Relaxed structures: Im-3m Li(100) on I4/mcm Cr5B3(001)

5 cells of Li(100) on 2 of Cr5B3(001), with [012] along [110]; the film is strained by −1.6% and −1.6% in the plane and +3.2% along its normal. The learned potential PET-MAD placed the film on the substrate, for up to three pairs of terminations. DFT then relaxed up to 6 Å on each side of the interface, with the rest of the substrate held and the rest of the film rigid, and the same atoms of each slab alone.

The interface (B36Cr60Li35), relaxed in r2SCAN+rVV10:
131
Lattice="5.4044 5.4044 0 -5.4044 5.4044 0 0 0 38.4" pbc="T T F"
Cr 0.933 1.769 6.802
Cr -0.932 3.633 6.801
Cr -3.636 4.48 6.801
Cr 1.768 4.48 6.801
Cr -1.774 6.336 6.803
Cr 3.63 6.336 6.803
Cr 0.933 7.173 6.802
Cr -0.932 9.037 6.801
Cr 0.002 0.001 8.077
Cr -2.7 2.705 8.076
Cr 2.704 2.704 8.076
Cr 0.002 5.405 8.077
B -0.628 2.074 8.155
B 0.629 3.33 8.155
B -2.073 4.778 8.155
B 3.332 4.777 8.155
B -3.329 6.034 8.159
B 2.075 6.034 8.159
B -0.628 7.479 8.155
B 0.629 8.734 8.155
Cr 0.929 1.774 9.621
Cr -0.929 3.632 9.621
Cr -3.631 4.475 9.621
Cr 1.774 4.475 9.621
Cr -1.772 6.335 9.621
Cr 3.632 6.335 9.621
Cr 0.93 7.178 9.621
Cr -0.929 9.036 9.621
B -2.701 2.703 10.636
B 2.703 2.703 10.636
B -5.403 5.404 10.635
B 0.001 5.404 10.635
Cr -0.926 1.776 11.646
Cr 0.926 3.629 11.646
Cr -1.776 4.478 11.646
Cr 3.629 4.478 11.646
Cr -3.629 6.331 11.646
Cr 1.776 6.331 11.646
Cr -0.926 7.18 11.646
Cr 0.926 9.033 11.646
Cr 0 0 13.085
B 0.638 2.064 13.085
Cr -2.702 2.702 13.085
Cr 2.702 2.702 13.085
B -0.638 3.34 13.085
B -3.34 4.767 13.085
B 2.064 4.766 13.085
Cr 0 5.404 13.085
B -2.064 6.042 13.085
B 3.34 6.042 13.085
B 0.638 7.469 13.085
B -0.638 8.744 13.085
Cr -0.926 1.776 14.524
Cr 0.926 3.629 14.524
Cr -1.776 4.478 14.524
Cr 3.629 4.478 14.524
Cr -3.629 6.331 14.524
Cr 1.776 6.331 14.524
Cr -0.926 7.18 14.524
Cr 0.926 9.033 14.524
B 2.702 2.701 15.539
B 0 5.404 15.538
B 5.404 5.403 15.538
B 2.701 8.106 15.539
Cr 0.924 1.779 16.559
Cr -0.921 3.625 16.556
Cr -3.626 4.481 16.557
Cr 1.779 4.481 16.559
Cr -1.78 6.326 16.563
Cr 3.624 6.326 16.557
Cr 0.919 7.182 16.56
Cr -0.925 9.025 16.559
B -0.624 2.076 18.029
B 0.63 3.329 18.03
B -2.078 4.775 18.033
B 3.327 4.778 18.033
Cr 0 5.403 18.004
B -3.332 6.027 18.036
B 2.078 6.029 18.035
B -0.631 7.477 18.042
Cr -2.703 8.105 18.002
Cr 2.702 8.106 17.976
B 0.62 8.729 18.035
Cr -0.001 10.805 17.977
Cr 0.96 1.746 19.41
Cr -0.952 3.666 19.401
Cr -3.673 4.425 19.409
Cr 1.748 4.441 19.413
Cr -1.751 6.35 19.417
Cr 3.677 6.37 19.407
Cr 0.964 7.142 19.407
Cr -0.973 9.079 19.418
B -2.693 2.704 20.254
B 0.008 5.405 20.309
B -2.705 8.096 20.306
B -0.002 10.804 20.259
Li -0.813 7.317 21.423
Li -3.638 6.158 21.524
Li 1.932 6.301 21.529
Li 0.905 3.58 21.607
Li -1.821 4.464 21.609
Li -0.877 1.835 21.666
Li 3.704 4.538 21.765
Li 1.001 8.989 21.783
Li 0.01 5.774 23.165
Li -2.653 7.637 23.212
Li 0.25 0.754 24.307
Li 2.54 7.21 24.318
Li -2.213 4.912 24.514
Li -0.426 8.464 24.519
Li 1.384 4.016 24.721
Li -0.774 2.914 26.347
Li 3.55 5.075 26.347
Li 0.307 6.156 26.347
Li -2.936 7.237 26.347
Li 1.388 9.399 26.347
Li 0.306 0.754 28.084
Li 1.387 3.996 28.084
Li -1.855 5.077 28.084
Li 2.468 7.239 28.084
Li -0.774 8.32 28.084
Li -0.773 2.919 29.831
Li 3.551 5.081 29.831
Li 0.308 6.162 29.831
Li -2.934 7.243 29.831
Li 1.389 9.405 29.831
Li 0.308 0.757 31.732
Li 1.389 4 31.732
Li -1.854 5.081 31.732
Li 2.47 7.242 31.732
Li -0.773 8.323 31.732

The strained slab of Im-3m Li(100) alone (Li35), relaxed in r2SCAN+rVV10:
35
Lattice="5.4044 5.4044 0 -5.4044 5.4044 0 0 0 24" pbc="T T F"
Li 0.311 0.719 6.391
Li 1.392 3.962 6.391
Li -1.851 5.043 6.391
Li 2.473 7.205 6.391
Li -0.77 8.285 6.391
Li -0.77 2.88 8.418
Li 3.553 5.042 8.418
Li 0.311 6.122 8.418
Li -2.932 7.203 8.418
Li 1.392 9.365 8.418
Li 0.311 0.717 10.296
Li 1.391 3.96 10.296
Li -1.851 5.041 10.296
Li 2.472 7.202 10.296
Li -0.77 8.283 10.296
Li -0.77 2.878 12
Li 3.553 5.04 12
Li 0.31 6.12 12
Li -2.932 7.201 12
Li 1.391 9.363 12
Li 0.31 0.718 13.737
Li 1.391 3.961 13.737
Li -1.852 5.042 13.737
Li 2.472 7.203 13.737
Li -0.771 8.284 13.737
Li -0.769 2.884 15.484
Li 3.554 5.045 15.484
Li 0.312 6.126 15.484
Li -2.931 7.207 15.484
Li 1.393 9.369 15.484
Li 0.311 0.722 17.386
Li 1.392 3.964 17.386
Li -1.85 5.045 17.386
Li 2.473 7.207 17.386
Li -0.77 8.288 17.386

The interface (B36Cr60Li35), relaxed in r2SCAN+rVV10:
131
Lattice="5.4044 5.4044 0 -5.4044 5.4044 0 0 0 38.4" pbc="T T F"
B -2.702 2.704 6.538
B 2.702 2.704 6.538
Cr -1.786 4.428 7.25
Cr 3.618 4.428 7.25
Cr -3.619 6.38 7.25
Cr 1.785 6.38 7.25
Cr -0.98 1.786 7.251
Cr 0.975 3.618 7.25
Cr -0.98 7.19 7.251
Cr 0.975 9.023 7.25
Cr 0.001 0.001 8.566
B 0.626 2.072 8.617
B -0.626 3.333 8.616
B -3.332 4.778 8.618
B 2.072 4.778 8.618
Cr 0.001 5.405 8.566
B -2.072 6.028 8.619
B 3.332 6.028 8.619
B 0.625 7.477 8.617
B -0.626 8.737 8.616
Cr -2.702 2.703 8.699
Cr 2.702 2.703 8.699
Cr -0.921 1.77 10.087
Cr 0.921 3.635 10.088
Cr -1.768 4.483 10.088
Cr 3.636 4.483 10.088
Cr -3.635 6.326 10.088
Cr 1.769 6.326 10.088
Cr -0.921 7.175 10.087
Cr 0.921 9.04 10.088
B 0.001 0.001 11.114
B -2.701 2.702 11.098
B 0.001 5.405 11.114
B -2.701 8.106 11.098
Cr 0.926 1.776 12.118
Cr -0.926 3.629 12.118
Cr -3.629 4.478 12.118
Cr 1.776 4.478 12.118
Cr -1.776 6.331 12.118
Cr 3.629 6.331 12.118
Cr 0.926 7.18 12.118
Cr -0.926 9.033 12.118
Cr 0 0 13.557
B -0.638 2.064 13.557
Cr -2.702 2.702 13.557
Cr 2.702 2.702 13.557
B 0.638 3.34 13.557
B -2.064 4.767 13.557
B 3.34 4.766 13.557
Cr 0 5.404 13.557
B -3.34 6.042 13.557
B 2.064 6.042 13.557
B -0.638 7.469 13.557
B 0.638 8.744 13.557
Cr 0.926 1.776 14.996
Cr -0.926 3.629 14.996
Cr -3.629 4.478 14.996
Cr 1.776 4.478 14.996
Cr -1.776 6.331 14.996
Cr 3.629 6.331 14.996
Cr 0.926 7.18 14.996
Cr -0.926 9.033 14.996
B 0 0 16.013
B -2.702 2.702 16.018
B 2.702 2.702 16.018
B 0 5.404 16.013
Cr -0.921 1.774 17.031
Cr 0.919 3.623 17.027
Cr -1.781 4.485 17.027
Cr 3.631 4.483 17.031
Cr -3.631 6.326 17.031
Cr 1.781 6.324 17.027
Cr -0.919 7.186 17.027
Cr 0.921 9.035 17.031
Cr 0 0 18.522
B 0.608 2.067 18.512
Cr -2.702 2.702 18.49
Cr 2.702 2.702 18.491
B -0.624 3.339 18.505
B -3.338 4.797 18.511
B 2.066 4.78 18.503
Cr 0 5.405 18.466
B -2.066 6.029 18.503
B 3.338 6.012 18.511
B 0.624 7.47 18.505
B -0.608 8.742 18.513
Cr -1.014 1.774 19.878
Cr 0.972 3.619 19.852
Cr -1.787 4.434 19.852
Cr 3.63 4.392 19.878
Cr -3.63 6.417 19.878
Cr 1.788 6.375 19.852
Cr -0.972 7.19 19.852
Cr 1.014 9.036 19.878
B -2.702 2.703 20.766
B 2.702 2.702 20.765
Li 0 0.001 21.55
Li -0.766 3.44 21.974
Li 1.969 4.639 21.976
Li -1.97 6.171 21.977
Li 0.766 7.372 21.974
Li 1.266 2.109 22.56
Li -3.297 4.137 22.563
Li 3.297 6.674 22.563
Li -1.266 8.701 22.56
Li 0.001 5.408 23.731
Li 0.003 0.003 24.603
Li -1.103 3.085 24.889
Li 2.325 4.301 24.889
Li -2.319 6.516 24.889
Li 1.111 7.729 24.889
Li 1.085 2.166 26.686
Li -3.238 4.327 26.686
Li 0.004 5.408 26.686
Li 3.247 6.489 26.686
Li -1.077 8.651 26.686
Li -1.075 3.246 28.423
Li 2.168 4.327 28.423
Li -5.398 5.408 28.423
Li -2.155 6.489 28.423
Li 1.087 7.569 28.423
Li 1.091 2.167 30.17
Li -3.232 4.329 30.17
Li 0.01 5.409 30.17
Li 3.253 6.49 30.17
Li -1.071 8.652 30.17
Li -1.071 3.247 32.072
Li 2.171 4.328 32.072
Li -5.395 5.409 32.072
Li -2.152 6.49 32.072
Li 1.091 7.571 32.072

The interface (B36Cr60Li35), relaxed in r2SCAN+rVV10:
131
Lattice="5.4044 5.4044 0 -5.4044 5.4044 0 0 0 40.32" pbc="T T F"
B -2.701 2.704 7.435
B 2.703 2.704 7.435
B -5.402 5.406 7.436
B 0.003 5.405 7.436
Cr -0.975 1.729 8.037
Cr 0.973 3.678 8.039
Cr -1.73 4.433 8.037
Cr 3.675 4.433 8.037
Cr -3.674 6.379 8.036
Cr 1.73 6.379 8.036
Cr -0.975 7.133 8.037
Cr 0.973 9.082 8.039
B 0.624 2.077 9.449
B -0.626 3.327 9.45
B 0.624 7.482 9.449
B -0.626 8.731 9.45
B -3.327 4.78 9.451
B 2.077 4.78 9.451
B -2.078 6.029 9.451
B 3.327 6.029 9.451
Cr 0 0.001 9.594
Cr -2.703 2.703 9.594
Cr 2.701 2.703 9.594
Cr 0 5.405 9.594
Cr -0.925 1.778 10.945
Cr 0.925 3.628 10.945
Cr -1.776 4.48 10.945
Cr 3.628 4.48 10.945
Cr -3.628 6.331 10.946
Cr 1.777 6.331 10.946
Cr -0.925 7.182 10.945
Cr 0.924 9.032 10.945
B 0 0 11.966
B -2.702 2.702 11.966
B 2.702 2.702 11.966
B 0 5.404 11.966
Cr 0.926 1.776 12.986
Cr -0.926 3.629 12.986
Cr -3.629 4.478 12.986
Cr 1.776 4.478 12.986
Cr -1.776 6.331 12.986
Cr 3.629 6.331 12.986
Cr 0.926 7.18 12.986
Cr -0.926 9.033 12.986
Cr 0 0 14.425
B -0.638 2.064 14.425
Cr -2.702 2.702 14.425
Cr 2.702 2.702 14.425
B 0.638 3.34 14.425
B -2.064 4.767 14.425
B 3.34 4.766 14.425
Cr 0 5.404 14.425
B -3.34 6.042 14.425
B 2.064 6.042 14.425
B -0.638 7.469 14.425
B 0.638 8.744 14.425
Cr 0.926 1.776 15.864
Cr -0.926 3.629 15.864
Cr -3.629 4.478 15.864
Cr 1.776 4.478 15.864
Cr -1.776 6.331 15.864
Cr 3.629 6.331 15.864
Cr 0.926 7.18 15.864
Cr -0.926 9.033 15.864
B 0 0.001 16.882
B -2.701 2.702 16.883
B 2.7 2.702 16.884
B -0.001 5.403 16.883
Cr -0.896 1.805 17.894
Cr 0.893 3.599 17.89
Cr -1.751 4.452 17.904
Cr 3.655 4.456 17.897
Cr -3.652 6.35 17.902
Cr 1.746 6.361 17.904
Cr -0.897 7.205 17.889
Cr 0.902 9.006 17.891
B -3.34 4.775 19.28
B 2.063 4.782 19.267
B -2.072 6.032 19.279
B 3.33 6.037 19.274
Cr -2.702 2.704 19.424
Cr -0.005 5.409 19.431
Cr 5.404 5.403 19.415
Cr -2.699 8.108 19.387
B 0.638 2.068 19.458
B -0.618 3.324 19.476
B 0.624 7.481 19.455
B -0.628 8.742 19.453
Cr -1 1.633 20.721
Cr 1.077 3.71 20.72
Cr -1.855 4.525 20.711
Cr 3.54 4.533 20.706
Cr -3.55 6.267 20.746
Cr 1.836 6.282 20.73
Cr -1.034 7.098 20.719
Cr 1.025 9.122 20.737
Li -0.159 5.334 22.483
Li -2.458 2.771 22.614
Li -0.149 10.581 22.682
Li -2.333 8.133 22.815
Li 0.4 2.454 22.915
Li 2.407 5.251 23.256
Li 0.436 7.795 23.333
Li -2.929 5.435 23.411
Li -1.404 1.494 24.874
Li -0.469 4.271 24.864
Li 1.218 2.166 25.812
Li -1.328 6.818 25.815
Li -0.524 9.798 25.798
Li -3.049 3.561 25.877
Li 1.697 5.643 26.085
Li 2.814 3.442 27.799
Li -0.429 4.523 27.799
Li -3.671 5.604 27.799
Li 3.895 6.685 27.799
Li 0.652 7.766 27.799
Li 0.652 2.363 29.537
Li -2.591 3.444 29.537
Li 1.733 5.606 29.537
Li -1.51 6.687 29.537
Li -0.429 9.929 29.537
Li 2.815 3.448 31.283
Li -0.427 4.529 31.283
Li -3.67 5.61 31.283
Li 3.896 6.691 31.283
Li 0.653 7.771 31.283
Li 0.653 2.367 33.185
Li -2.589 3.447 33.185
Li 1.734 5.609 33.185
Li -1.508 6.69 33.185
Li -0.428 9.933 33.185
